Relaxed structures from a DFT study of the etch step (*Si)2(*SiH)SiF + HF(g) → (*Si)(*SiH)SiF2 + *SiH (HF breaking the Si-Si back bond; doped with As; As in place of a subsurface Si, two bonds from the site) on Si(100)-(2×1), with one H on each dimer atom

They can include metastable forms, forms that only their symmetry keeps from distorting, and reference structures, such as a clean host or a free molecule. Many lattices were held, and may come from another functional. Learned potentials proposed many of the starting structures, and made any amorphous part.

A slab (1 As, 2 F, 24 H and 55 Si atoms, net moment 1 μB), relaxed in r2SCAN+rVV10 with the first 32 atoms held:
82
Lattice="10.8715 0 0 0 10.8715 0 0 0 25" pbc="T T F"
H 0.806 0.806 6.005
H 6.239 0.804 6
H 1.912 1.912 6.005
H 7.35 1.914 6
H 3.524 3.524 6.005
H 8.957 3.522 6
H 4.63 4.63 6.005
H 10.068 4.632 6
H 0.804 6.239 6
H 6.242 6.242 6.005
H 7.348 7.348 6.005
H 1.914 7.35 6
H 3.522 8.957 6
H 8.959 8.959 6.005
H 4.632 10.068 6
H 10.066 10.066 6.005
Si 0 0 6.928
Si 5.436 0 6.928
Si 2.718 2.718 6.928
Si 8.154 2.718 6.928
Si 0 5.436 6.928
Si 5.436 5.436 6.928
Si 2.718 8.154 6.928
Si 8.154 8.154 6.928
Si 4.077 1.359 8.287
Si 9.513 1.359 8.287
Si 1.359 4.077 8.287
Si 6.795 4.077 8.287
Si 4.077 6.795 8.287
Si 9.513 6.795 8.287
Si 1.359 9.513 8.287
Si 6.795 9.513 8.287
Si 8.133 0.02 9.639
Si 5.472 2.686 9.639
Si 10.853 2.738 9.64
Si 8.185 5.4 9.635
Si 2.686 5.472 9.638
Si 0.02 8.133 9.639
Si 5.399 8.185 9.637
Si 2.738 10.853 9.639
Si 1.353 1.352 10.909
Si 4.024 4.025 10.872
Si 6.851 6.849 10.866
Si 9.518 9.518 10.904
Si 6.796 1.35 11.073
Si 9.515 4.073 11.068
Si 1.354 6.798 11.072
Si 4.07 9.519 11.07
Si 2.709 2.7 12.235
As 5.436 5.434 12.174
Si 8.17 8.17 12.228
Si 0.004 10.865 12.221
Si 8.165 2.706 12.452
Si 10.864 5.44 12.462
Si 2.702 8.171 12.457
Si 5.433 10.865 12.469
Si 9.592 1.275 13.707
Si 3.991 1.411 13.71
Si 1.407 3.989 13.697
Si 6.748 4.129 13.707
Si 4.136 6.756 13.703
Si 9.444 6.88 13.704
Si 6.876 9.44 13.704
Si 1.275 9.59 13.725
Si 3.24 4.894 14.818
Si 2.205 0.498 14.939
Si 0.504 2.198 14.926
Si 4.934 3.205 14.884
Si 7.652 5.948 14.89
Si 5.959 7.644 14.9
Si 10.358 8.665 14.933
Si 8.66 10.364 14.92
H 2.59 0.134 16.331
H 0.123 2.596 16.313
H 5.323 2.898 16.292
F 2.852 5.383 16.349
H 7.998 5.525 16.279
F 2.665 7.982 16.282
H 5.551 7.984 16.291
H 10.707 8.281 16.329
H 8.27 10.747 16.309
H 2.689 7.069 16.496

A slab (1 As, 2 F, 24 H and 55 Si atoms, net moment 1 μB), relaxed in r2SCAN+rVV10 with the first 32 atoms held:
82
Lattice="10.8715 0 0 0 10.8715 0 0 0 25" pbc="T T F"
H 0.806 0.806 6.005
H 6.239 0.804 6
H 1.912 1.912 6.005
H 7.35 1.914 6
H 3.524 3.524 6.005
H 8.957 3.522 6
H 4.63 4.63 6.005
H 10.068 4.632 6
H 0.804 6.239 6
H 6.242 6.242 6.005
H 7.348 7.348 6.005
H 1.914 7.35 6
H 3.522 8.957 6
H 8.959 8.959 6.005
H 4.632 10.068 6
H 10.066 10.066 6.005
Si 0 0 6.928
Si 5.436 0 6.928
Si 2.718 2.718 6.928
Si 8.154 2.718 6.928
Si 0 5.436 6.928
Si 5.436 5.436 6.928
Si 2.718 8.154 6.928
Si 8.154 8.154 6.928
Si 4.077 1.359 8.287
Si 9.513 1.359 8.287
Si 1.359 4.077 8.287
Si 6.795 4.077 8.287
Si 4.077 6.795 8.287
Si 9.513 6.795 8.287
Si 1.359 9.513 8.287
Si 6.795 9.513 8.287
Si 8.132 0.02 9.64
Si 5.472 2.686 9.638
Si 10.851 2.74 9.639
Si 8.184 5.401 9.635
Si 2.685 5.472 9.639
Si 0.019 8.133 9.639
Si 5.401 8.184 9.638
Si 2.739 10.852 9.637
Si 1.354 1.352 10.903
Si 4.024 4.025 10.872
Si 6.853 6.85 10.871
Si 9.513 9.513 10.906
Si 6.798 1.353 11.074
Si 9.514 4.076 11.07
Si 1.35 6.796 11.073
Si 4.073 9.519 11.07
Si 10.869 -0.001 12.212
Si 2.709 2.697 12.23
As 5.437 5.431 12.18
Si 8.177 8.162 12.239
Si 8.164 2.711 12.456
Si 10.861 5.44 12.47
Si 2.702 8.168 12.45
Si 5.438 10.865 12.469
Si 9.592 1.279 13.707
Si 3.996 1.415 13.705
Si 1.407 3.983 13.689
Si 6.75 4.134 13.719
Si 4.13 6.756 13.704
Si 9.447 6.876 13.728
Si 6.879 9.441 13.705
Si 1.272 9.592 13.708
Si 3.231 4.895 14.816
Si 2.206 0.5 14.922
Si 0.506 2.198 14.927
Si 4.93 3.211 14.888
Si 7.651 5.951 14.913
Si 5.954 7.646 14.898
Si 10.364 8.67 14.936
Si 8.663 10.369 14.921
H 2.592 0.12 16.312
H 0.136 2.583 16.318
H 5.315 2.895 16.295
F 2.781 5.35 16.338
H 7.981 5.529 16.303
H 5.525 7.997 16.283
H 10.744 8.32 16.332
H 8.275 10.752 16.31
F 0.155 5.526 16.392
H 1.079 5.498 16.54

A slab (1 As, 2 F, 24 H and 55 Si atoms, net moment 1 μB), relaxed in r2SCAN+rVV10 with the first 32 atoms held:
82
Lattice="10.8715 0 0 0 10.8715 0 0 0 25" pbc="T T F"
H 0.806 0.806 6.005
H 6.239 0.804 6
H 1.912 1.912 6.005
H 7.35 1.914 6
H 3.524 3.524 6.005
H 8.957 3.522 6
H 4.63 4.63 6.005
H 10.068 4.632 6
H 0.804 6.239 6
H 6.242 6.242 6.005
H 7.348 7.348 6.005
H 1.914 7.35 6
H 3.522 8.957 6
H 8.959 8.959 6.005
H 4.632 10.068 6
H 10.066 10.066 6.005
Si 0 0 6.928
Si 5.436 0 6.928
Si 2.718 2.718 6.928
Si 8.154 2.718 6.928
Si 0 5.436 6.928
Si 5.436 5.436 6.928
Si 2.718 8.154 6.928
Si 8.154 8.154 6.928
Si 4.077 1.359 8.287
Si 9.513 1.359 8.287
Si 1.359 4.077 8.287
Si 6.795 4.077 8.287
Si 4.077 6.795 8.287
Si 9.513 6.795 8.287
Si 1.359 9.513 8.287
Si 6.795 9.513 8.287
Si 8.133 0.024 9.637
Si 5.473 2.696 9.636
Si 10.855 2.735 9.63
Si 8.156 5.413 9.628
Si 2.689 5.476 9.637
Si 0.033 8.134 9.636
Si 5.398 8.18 9.646
Si 2.747 10.83 9.643
Si 1.363 1.344 10.888
Si 4.036 4.043 10.872
Si 6.827 6.843 10.9
Si 9.53 9.523 10.888
Si 9.487 4.071 11.019
Si 6.797 1.363 11.066
Si 1.364 6.8 11.077
Si 4.072 9.49 11.1
Si 2.716 2.699 12.191
Si 8.182 8.183 12.205
Si 0.014 10.87 12.208
As 5.411 5.434 12.255
Si 8.179 2.715 12.44
Si 10.809 5.444 12.389
Si 5.433 0.014 12.457
Si 2.714 8.128 12.523
Si 1.325 3.959 13.556
Si 9.62 1.298 13.695
Si 3.987 1.445 13.691
Si 6.793 4.132 13.733
Si 9.453 6.893 13.678
Si 6.926 9.5 13.66
Si 1.286 9.603 13.72
Si 4.185 6.776 13.864
H 2.29 4.889 14.214
Si 2.209 0.529 14.925
Si 0.517 2.237 14.922
Si 5.068 3.093 14.95
Si 7.685 5.987 14.903
Si 6.053 7.75 14.902
Si 10.369 8.671 14.916
Si 8.691 10.393 14.908
Si 3.948 5.098 15.572
H 5.637 2.551 16.22
H 2.603 0.163 16.317
H 0.128 2.662 16.296
H 8.057 5.581 16.287
H 5.682 8.153 16.286
H 10.733 8.276 16.308
H 8.283 10.765 16.294
F 2.609 5.025 16.446
F 4.988 5.601 16.702

A slab (1 As, 2 F, 24 H and 55 Si atoms, net moment 1 μB), relaxed in r2SCAN+rVV10 with the first 32 atoms held:
82
Lattice="10.8715 0 0 0 10.8715 0 0 0 25" pbc="T T F"
H 0.806 0.806 6.006
H 6.239 0.804 6
H 1.912 1.912 6.006
H 7.35 1.914 6
H 3.524 3.524 6.006
H 8.957 3.522 6
H 4.63 4.63 6.006
H 10.068 4.632 6
H 0.804 6.239 6
H 6.242 6.242 6.006
H 7.348 7.348 6.006
H 1.914 7.35 6
H 3.522 8.957 6
H 8.959 8.959 6.006
H 4.632 10.068 6
H 10.066 10.066 6.006
Si 0 0 6.928
Si 5.436 0 6.928
Si 2.718 2.718 6.928
Si 8.154 2.718 6.928
Si 0 5.436 6.928
Si 5.436 5.436 6.928
Si 2.718 8.154 6.928
Si 8.154 8.154 6.928
Si 4.077 1.359 8.287
Si 9.513 1.359 8.287
Si 1.359 4.077 8.287
Si 6.795 4.077 8.287
Si 4.077 6.795 8.287
Si 9.513 6.795 8.287
Si 1.359 9.513 8.287
Si 6.795 9.513 8.287
Si 2.725 0.011 9.632
Si 8.13 0.02 9.638
Si 5.461 2.684 9.639
Si 10.857 2.74 9.65
Si 8.209 5.389 9.64
Si 2.683 5.467 9.639
Si 0.02 8.12 9.637
Si 5.404 8.183 9.629
Si 1.362 1.38 10.942
Si 4.001 4.008 10.879
Si 6.862 6.839 10.851
Si 9.512 9.503 10.892
Si 4.076 9.551 11.021
Si 6.791 1.353 11.069
Si 9.544 4.075 11.103
Si 1.349 6.785 11.079
As 5.449 5.423 12.134
Si 8.171 8.152 12.225
Si 10.858 10.862 12.195
Si 2.709 2.721 12.31
Si 8.148 2.71 12.449
Si 2.692 8.23 12.376
Si 0.036 5.426 12.541
Si 5.433 10.853 12.456
Si 4.182 6.857 13.542
Si 9.539 1.232 13.673
Si 3.999 1.375 13.726
Si 6.721 4.135 13.704
Si 9.434 6.866 13.718
Si 6.857 9.411 13.694
Si 1.259 9.585 13.689
Si 1.416 3.945 13.854
H 3.319 5.779 14.106
Si 2.179 0.468 14.932
Si 0.417 2.111 14.927
Si 7.626 5.943 14.9
Si 5.924 7.63 14.9
Si 10.354 8.658 14.92
Si 8.633 10.337 14.913
Si 5.042 3.073 14.96
Si 3.047 4.216 15.588
H 5.663 2.573 16.223
H 2.551 0.067 16.319
H 10.863 2.45 16.313
H 7.958 5.52 16.292
H 5.455 7.986 16.268
H 10.744 8.287 16.312
H 8.255 10.736 16.3
F 3.168 5.594 16.397
F 2.552 3.233 16.769
